Relaxed structures: Pmmn Cu3Al(100) on P63/mmc AuSn(0001)

3 cells of Cu3Al(100) on 4 of AuSn(0001), with [001] along [11-20]; the film is strained by −1.8% and −3.6% in the plane and +1.5% along its normal. The learned potential PET-MAD placed the film on the substrate, for up to three pairs of terminations. DFT then relaxed up to 6 Å on each side of the interface, with the rest of the substrate held and the rest of the film rigid, and the same atoms of each slab alone.

The interface (18 Al, 20 Au, 54 Cu and 20 Sn atoms), relaxed in r2SCAN+rVV10:
112
Lattice="4.3343 0 0 0 15.0144 0 0 0 38.4" pbc="T T F"
Sn 2.16 1.251 6.634
Sn 4.328 5.005 6.634
Sn 2.16 8.759 6.634
Sn 4.328 12.512 6.634
Au 4.328 0 7.82
Au 2.161 3.754 7.82
Au 4.328 7.508 7.82
Au 2.161 11.261 7.82
Sn 4.331 2.502 9.268
Sn 2.164 6.256 9.268
Sn 4.331 10.009 9.268
Sn 2.164 13.763 9.268
Au 4.332 0 10.698
Au 2.165 3.753 10.698
Au 4.332 7.507 10.698
Au 2.165 11.26 10.698
Sn 2.167 1.251 12.106
Sn 0 5.005 12.106
Sn 2.167 8.758 12.106
Sn 0 12.512 12.106
Au 0 0 13.503
Au 2.167 3.754 13.503
Au 0 7.507 13.503
Au 2.167 11.261 13.503
Sn 4.33 2.526 14.94
Sn 2.164 6.285 14.935
Sn 0.012 10.036 14.938
Sn 2.167 13.789 14.94
Au 4.332 0.01 16.287
Au 2.163 3.776 16.283
Au 4.323 7.525 16.285
Au 2.196 11.284 16.291
Sn 2.169 1.264 17.688
Sn 4.332 5.016 17.686
Sn 2.154 8.766 17.697
Sn 0.029 12.52 17.724
Au 4.332 0.05 19.016
Au 2.171 3.754 19.011
Au 4.325 7.509 19.017
Au 2.191 11.264 19.019
Cu 1.475 0.06 21.125
Cu 3.631 1.327 21.136
Cu 1.454 2.543 21.142
Al 3.666 3.821 21.067
Cu 1.463 5.096 21.104
Cu 1.482 7.577 21.118
Al 3.622 8.857 21.055
Cu 3.651 11.324 21.132
Cu 1.462 12.574 21.122
Al 3.613 13.797 21.081
Cu 3.634 6.312 21.163
Cu 1.46 10.076 21.156
Al 2.178 1.316 23.235
Cu 0.012 2.576 23.222
Cu 0.016 5.065 23.216
Al 2.176 6.325 23.238
Cu 2.183 8.819 23.217
Cu 0.025 10.072 23.222
Cu 0.028 12.585 23.211
Cu 2.18 13.835 23.224
Cu 0.018 0.055 23.27
Cu 2.174 3.824 23.271
Cu 0.02 7.59 23.269
Al 2.19 11.329 23.284
Cu 1.473 0.07 25.359
Cu 3.646 1.324 25.361
Cu 1.461 2.561 25.36
Al 3.644 3.823 25.366
Cu 1.461 5.083 25.361
Cu 3.646 6.319 25.36
Cu 1.472 7.576 25.357
Al 3.631 8.836 25.366
Cu 1.463 10.077 25.358
Cu 3.657 11.33 25.363
Cu 1.462 12.578 25.359
Al 3.635 13.82 25.365
Cu 0.019 0.067 27.481
Al 2.176 1.321 27.479
Cu 0.019 2.573 27.482
Cu 2.18 3.822 27.484
Cu 0.019 5.072 27.481
Al 2.176 6.326 27.479
Cu 0.019 7.578 27.482
Cu 2.18 8.827 27.484
Cu 0.019 10.077 27.481
Al 2.176 11.33 27.479
Cu 0.019 12.583 27.482
Cu 2.18 13.832 27.484
Cu 1.464 0.078 29.583
Cu 3.627 1.319 29.579
Cu 1.464 2.561 29.584
Al 3.636 3.823 29.588
Cu 1.464 5.083 29.583
Cu 3.627 6.324 29.579
Cu 1.464 7.566 29.584
Al 3.636 8.828 29.588
Cu 1.464 10.088 29.583
Cu 3.627 11.328 29.579
Cu 1.464 12.571 29.584
Al 3.636 13.832 29.588
Cu 0.014 0.065 31.697
Cu 0.012 2.572 31.697
Cu 2.181 3.82 31.692
Cu 0.014 5.07 31.697
Cu 0.012 7.577 31.697
Cu 2.181 8.825 31.692
Cu 0.014 10.075 31.697
Cu 0.012 12.582 31.697
Cu 2.181 13.83 31.692
Al 2.183 1.319 31.802
Al 2.183 6.324 31.802
Al 2.183 11.329 31.802

The strained slab of Pmmn Cu3Al(100) alone (18 Al and 54 Cu atoms), relaxed in r2SCAN+rVV10:
72
Lattice="4.3343 0 0 0 15.0144 0 0 0 24" pbc="T T F"
Al 3.619 3.835 6.588
Al 3.619 8.84 6.588
Al 3.619 13.845 6.588
Cu 1.461 0.08 6.704
Cu 3.628 1.333 6.709
Cu 1.461 2.585 6.704
Cu 1.461 5.085 6.704
Cu 3.628 6.338 6.709
Cu 1.461 7.59 6.704
Cu 1.46 10.09 6.704
Cu 3.628 11.342 6.709
Cu 1.46 12.595 6.703
Cu 0.025 0.068 8.812
Al 2.185 1.333 8.811
Cu 0.025 2.599 8.812
Cu 2.194 3.836 8.84
Cu 0.025 5.073 8.812
Al 2.185 6.338 8.811
Cu 0.025 7.604 8.812
Cu 2.194 8.84 8.84
Cu 0.025 10.078 8.812
Al 2.185 11.343 8.811
Cu 0.025 12.608 8.812
Cu 2.194 13.845 8.84
Cu 1.47 0.088 10.935
Cu 3.652 1.333 10.928
Cu 1.469 2.579 10.935
Cu 1.47 5.093 10.935
Cu 3.652 6.338 10.928
Cu 1.47 7.583 10.935
Cu 1.47 10.098 10.935
Cu 3.652 11.343 10.928
Cu 1.47 12.588 10.935
Al 3.643 3.836 10.953
Al 3.643 8.84 10.953
Al 3.643 13.845 10.953
Cu 0.025 0.081 13.052
Al 2.182 1.334 13.05
Cu 0.024 2.587 13.053
Cu 2.186 3.835 13.056
Cu 0.025 5.086 13.052
Al 2.182 6.339 13.05
Cu 0.024 7.591 13.053
Cu 2.186 8.84 13.056
Cu 0.025 10.091 13.052
Al 2.182 11.344 13.05
Cu 0.024 12.596 13.053
Cu 2.186 13.845 13.056
Cu 1.47 0.091 15.155
Cu 3.632 1.332 15.15
Cu 1.47 2.575 15.155
Al 3.642 3.836 15.16
Cu 1.47 5.096 15.155
Cu 3.632 6.337 15.15
Cu 1.47 7.58 15.155
Al 3.642 8.841 15.16
Cu 1.47 10.101 15.155
Cu 3.632 11.342 15.15
Cu 1.47 12.584 15.155
Al 3.642 13.846 15.16
Cu 0.019 0.079 17.268
Cu 0.018 2.586 17.269
Cu 2.187 3.834 17.264
Cu 0.019 5.084 17.268
Cu 0.018 7.591 17.269
Cu 2.187 8.839 17.264
Cu 0.019 10.088 17.268
Cu 0.018 12.595 17.269
Cu 2.187 13.844 17.264
Al 2.189 1.333 17.373
Al 2.189 6.338 17.373
Al 2.189 11.343 17.373

The interface (18 Al, 20 Au, 54 Cu and 20 Sn atoms), relaxed in r2SCAN+rVV10:
112
Lattice="4.3343 0 0 0 15.0144 0 0 0 38.4" pbc="T T F"
Au 2.161 3.743 6.522
Au 4.328 7.496 6.522
Au 2.161 11.25 6.522
Au 4.328 15.003 6.522
Sn 2.163 1.244 7.694
Sn 4.33 4.998 7.694
Sn 2.163 8.751 7.694
Sn 4.33 12.505 7.694
Au 0.003 0.003 9.332
Au 2.17 3.757 9.332
Au 0.003 7.511 9.332
Au 2.17 11.264 9.332
Sn 0.002 2.504 10.69
Sn 2.169 6.258 10.69
Sn 0.002 10.011 10.69
Sn 2.169 13.765 10.69
Au 0 0 12.131
Au 2.167 3.754 12.131
Au 0 7.507 12.131
Au 2.167 11.261 12.131
Sn 2.167 1.251 13.527
Sn 0 5.005 13.527
Sn 2.167 8.758 13.527
Sn 0 12.512 13.527
Au 2.176 3.733 14.943
Au 4.321 7.502 14.909
Au 2.166 11.289 14.912
Au 0.005 0.006 14.957
Sn 2.123 6.265 16.297
Sn 0.019 10.045 16.265
Sn 0.017 2.521 16.377
Sn 2.175 13.809 16.364
Au 4.216 7.574 17.708
Au 2.243 11.261 17.721
Au 4.324 0 17.834
Au 2.213 3.792 17.796
Sn 0.057 5.125 18.895
Sn 2.027 8.767 18.879
Sn 0.092 12.423 18.898
Sn 2.15 1.284 18.976
Cu 3.654 1.215 21.235
Cu 1.483 4.967 21.209
Cu 1.513 7.455 21.224
Cu 1.498 9.974 21.218
Cu 3.669 11.223 21.244
Cu 1.472 12.483 21.244
Cu 1.467 2.454 21.269
Al 3.64 3.69 21.289
Cu 3.667 6.205 21.262
Al 3.692 8.722 21.269
Al 3.618 13.738 21.295
Cu 1.472 14.978 21.255
Al 2.197 6.208 23.35
Al 2.198 11.222 23.339
Al 2.199 1.212 23.412
Cu 0.032 2.458 23.393
Cu 2.179 3.713 23.359
Cu 0.031 4.953 23.422
Cu 0.042 7.465 23.355
Cu 2.194 8.72 23.415
Cu 0.043 9.969 23.381
Cu 0.028 12.481 23.421
Cu 2.177 13.721 23.399
Cu 0.033 14.976 23.361
Cu 3.664 1.206 25.518
Cu 1.48 2.461 25.508
Al 3.646 3.709 25.511
Cu 1.488 4.964 25.497
Cu 3.666 6.22 25.504
Cu 1.482 7.455 25.497
Al 3.665 8.711 25.508
Cu 1.488 9.975 25.505
Cu 3.662 11.214 25.503
Cu 1.486 12.46 25.502
Al 3.653 13.727 25.515
Cu 1.473 14.978 25.504
Al 2.194 1.208 27.625
Cu 0.037 2.461 27.628
Cu 2.198 3.71 27.631
Cu 0.038 4.96 27.627
Al 2.194 6.213 27.625
Cu 0.037 7.466 27.628
Cu 2.198 8.714 27.631
Cu 0.038 9.965 27.627
Al 2.194 11.218 27.625
Cu 0.037 12.47 27.628
Cu 2.198 13.719 27.631
Cu 0.038 14.969 27.627
Cu 3.645 1.206 29.725
Cu 1.482 2.449 29.73
Al 3.655 3.71 29.735
Cu 1.482 4.97 29.73
Cu 3.645 6.211 29.725
Cu 1.482 7.454 29.73
Al 3.655 8.715 29.735
Cu 1.482 9.975 29.73
Cu 3.645 11.216 29.725
Cu 1.482 12.459 29.73
Al 3.655 13.72 29.735
Cu 1.482 14.98 29.73
Cu 0.031 2.46 31.844
Cu 2.2 3.708 31.839
Cu 0.032 4.958 31.843
Cu 0.031 7.465 31.844
Cu 2.2 8.713 31.839
Cu 0.032 9.963 31.843
Cu 0.031 12.47 31.844
Cu 2.2 13.718 31.839
Cu 0.032 14.967 31.843
Al 2.202 1.207 31.948
Al 2.202 6.212 31.948
Al 2.202 11.217 31.948
